Relaxed structures from a DFT study of a regular O atom near the interface of amorphous SiO2 on amorphous InGaZnO4

They can include metastable forms and reference structures, such as a clean host or a free molecule. Learned potentials proposed many of the starting structures, and made any amorphous part.

A reaction's end (Ga20HIn20O150Si35Zn20, charge +1), relaxed in HSE06:
246
Lattice="11 0 0 0 11 0 0 0 26.3236" pbc="T T T"
O 6.864 4.561 0.001
Si 9.309 10.09 0.108
O 4.744 10.317 0.058
O 7.618 9.973 0.189
O 9.748 0.557 0.448
O 6.705 1.906 0.418
O 1.552 7.494 0.54
Zn 8.834 2.16 0.597
O 4.641 3.77 0.584
Zn 0.432 5.81 0.594
Ga 6.271 0.165 0.727
O 2.164 2.496 0.74
O 2.115 10.439 0.831
In 5.396 5.809 0.93
O 9.525 6.055 1.011
O 6.639 7.473 1.143
O 9.996 9.051 1.179
In 8.613 7.612 1.882
Ga 0.928 8.738 1.913
Zn 3.014 3.87 1.975
In 1.905 1.007 2.208
O 9.07 3.219 2.196
O 1.06 4.733 2.197
O 6.054 10.793 2.494
O 4.332 5.413 2.696
Zn 4.617 9.393 2.715
O 2.728 8.469 2.848
Ga 10.705 3.607 2.875
O 10.994 7.502 3.114
O 0.75 10.262 3.143
O 6.013 2.839 3.221
O 0.473 2.02 3.357
O 3.51 10.943 3.359
O 3.147 2.541 3.453
Zn 7.873 2.489 3.473
O 8.178 8.553 3.673
Ga 5.562 4.511 3.81
Zn 3.676 6.999 3.754
O 7.026 5.611 3.944
Zn 0.829 5.91 3.872
Zn 7.419 10.303 3.856
In 5.04 1.202 4.02
Ga 2.248 9.841 4.16
O 8.567 0.84 4.256
O 5.147 8.228 4.269
O 10.373 4.536 4.51
In 10.647 0.608 4.66
Zn 6.849 7.401 4.848
In 9.966 8.156 4.799
O 2.425 6.141 4.952
Ga 2.555 2.199 5.169
O 6.182 10.903 5.284
O 1.743 0.559 5.42
In 8.429 4.955 5.386
O 4.779 4.577 5.481
O 7.32 3.179 5.629
O 2.628 9.012 5.721
O 10.548 9.838 5.747
O 4.249 1.873 5.916
O 8.598 6.96 5.855
Zn 5.071 9.321 5.966
O 0.194 7.009 6.156
O 10.125 1.869 6.312
O 1.882 3.546 6.291
Zn 10.882 3.663 6.306
Ga 3.16 4.966 6.288
In 7.933 1.246 6.356
Ga 1.908 7.513 6.505
Ga 5.676 3.528 6.758
O 6.234 7.946 6.954
O 9.468 4.788 7.317
In 2.006 10.489 7.255
O 2.984 6.356 7.458
O 8.173 10.521 7.486
Ga 4.518 0.975 7.629
O 6.141 1.839 7.623
Ga 10.031 6.622 7.556
Zn 10.039 9.841 7.619
O 4.255 10.154 7.557
O 6.61 4.9 7.723
O 4.017 3.881 7.923
Ga 7.542 8.838 7.864
O 2.771 1.245 8.241
O 1.619 8.618 8.198
Zn 10.393 1.673 8.316
O 9.225 8.126 8.288
Zn 5.733 6.619 8.386
O 8.503 2.206 8.452
Ga 2.413 3.018 8.461
O 0.329 10.986 8.471
Ga 8.013 4.014 8.598
O 0.59 3.255 8.795
O 0.353 6.179 8.897
Ga 6.849 1.462 9.407
In 2.327 6.954 9.395
O 4.379 7.623 9.495
O 6.828 9.085 9.567
O 5.07 0.686 9.692
Ga 10.824 4.664 9.739
In 4.752 9.606 9.669
Zn 4.871 4.075 9.813
Zn 0.939 9.582 9.927
O 6.662 3.28 9.951
O 8.98 4.812 9.987
O 3.14 3.012 10.275
O 6.322 6.115 10.434
O 3.538 5.563 10.57
O 2.87 10.08 10.745
O 10.27 10.151 10.816
O 7.719 0.712 10.87
In 3.197 1.09 10.931
In 8.29 9.612 10.88
O 1.404 7.967 11.098
Ga 7.937 5.775 11.232
O 9.799 2.331 11.275
Ga 4.821 6.746 11.307
Zn 2.458 4.3 11.525
O 0.532 4.848 11.452
H 10.425 2.983 11.611
Ga 10.576 0.69 11.748
O 8.959 7.225 11.693
In 7.733 2.668 11.823
O 1.266 1.339 11.927
O 4.77 8.481 12.068
O 5.694 2.468 12.337
In 0.061 6.916 12.251
O 7.578 4.607 12.605
In 2.715 8.916 12.693
O 7.557 9.438 12.805
O 3.618 1.036 13.025
O 4.608 5.764 13.097
O 2.219 6.971 13.43
O 9.922 10.996 13.381
Si 5.103 1.511 13.53
Zn 0.551 4.197 13.46
O 2.463 4.339 13.477
Ga 5.737 9.186 13.55
Zn 8.479 7.867 13.556
O 5.93 0.11 13.674
Zn 7.886 0.182 13.67
O 10.393 8.356 13.678
O 10.317 5.607 13.752
O 1.329 10.142 13.845
O 8.252 2.07 13.908
In 5.932 4.205 13.911
Si 3.175 5.763 13.929
In 1.754 1.289 13.998
O 10.9 2.546 14.061
Si 10.762 9.826 14.174
O 6.643 7.782 14.456
O 4.052 9.236 14.522
O 5.122 2.509 14.768
Si 9.485 2.512 14.881
Si 9.735 5.479 15.252
O 9.137 3.994 15.44
O 6.357 5.296 15.528
O 3.443 5.735 15.52
O 8.626 6.646 15.452
Si 6.975 6.73 15.661
O 10.268 9.984 15.709
O 2.089 1.887 15.861
O 9.696 1.515 16.13
Si 4.041 9.669 16.104
O 10.997 5.663 16.213
O 5.339 10.6 16.308
O 2.715 10.469 16.545
O 7.844 10.783 16.513
Si 9.444 0.009 16.659
O 4.369 3.758 17.035
Si 3.586 5.147 17.032
Si 2.443 0.979 17.127
O 6.644 7.372 17.095
O 4.225 8.426 17.095
Si 6.46 0.203 17.28
O 6.269 1.801 17.41
O 2.086 4.959 17.63
Si 0.571 5.507 17.701
Si 4.92 2.553 17.933
Si 5.253 7.492 17.918
O 3.741 1.447 17.979
O 4.445 6.106 18.016
O 1.228 0.966 18.183
O 9.908 10.78 18.172
O 0.549 6.997 18.328
O 10.596 4.532 18.543
O 6.409 10.56 18.761
Si 10.907 0.714 19.047
O 10.06 2.064 19.309
O 5.718 8.097 19.349
O 5.295 3.118 19.406
O 2.572 8.095 19.653
Si 10.328 3.564 19.808
Si 1.127 7.377 19.774
Si 5.83 9.62 19.932
O 0.295 0.018 20.436
O 4.303 9.962 20.36
O 3.092 4.013 20.476
O 0.138 8.394 20.541
O 1.302 6.014 20.607
O 0.635 3.498 20.738
Si 4.675 3.857 20.683
O 9.091 4.102 20.719
O 5.237 5.366 20.885
Si 3.304 8.822 20.908
Si 1.747 4.568 21.14
Si 0.59 9.731 21.348
O 6.694 9.789 21.273
O 4.036 7.663 21.782
O 2.152 9.576 21.751
O 4.959 3.004 22.022
Si 4.997 6.404 22.098
Si 8.803 3.966 22.304
O 6.462 6.953 22.451
O 7.525 3.032 22.564
O 1.898 4.721 22.731
O 10.788 9.86 22.719
Si 6.724 10.37 22.801
O 6.047 0.834 22.898
O 8.881 8.05 22.858
Si 6.09 2.431 23.012
O 10.139 3.426 23.029
O 8.529 5.416 23.029
O 8.3 10.61 23.12
Si 7.845 6.884 23.235
O 4.355 5.558 23.35
Si 9.409 9.488 23.421
Si 2.91 5.057 23.924
O 6.065 9.368 23.858
O 5.754 2.892 24.532
Si 10.553 3.457 24.596
O 2.958 3.692 24.811
O 2.361 6.34 24.762
O 7.578 6.926 24.844
O 0.718 2.371 24.853
O 9.685 9.433 25.002
O 2.962 0.919 25.129
O 2.825 9.085 25.094
O 10.878 4.948 25.187
O 9.121 3.196 25.347
Si 2.231 2.366 25.444
In 6.181 8.454 25.642
In 8.692 5.281 25.657
Si 2.749 7.58 25.729
Si 3.145 10.479 25.903
Si 5.937 3.223 26.1
O 4.302 7.288 26.206
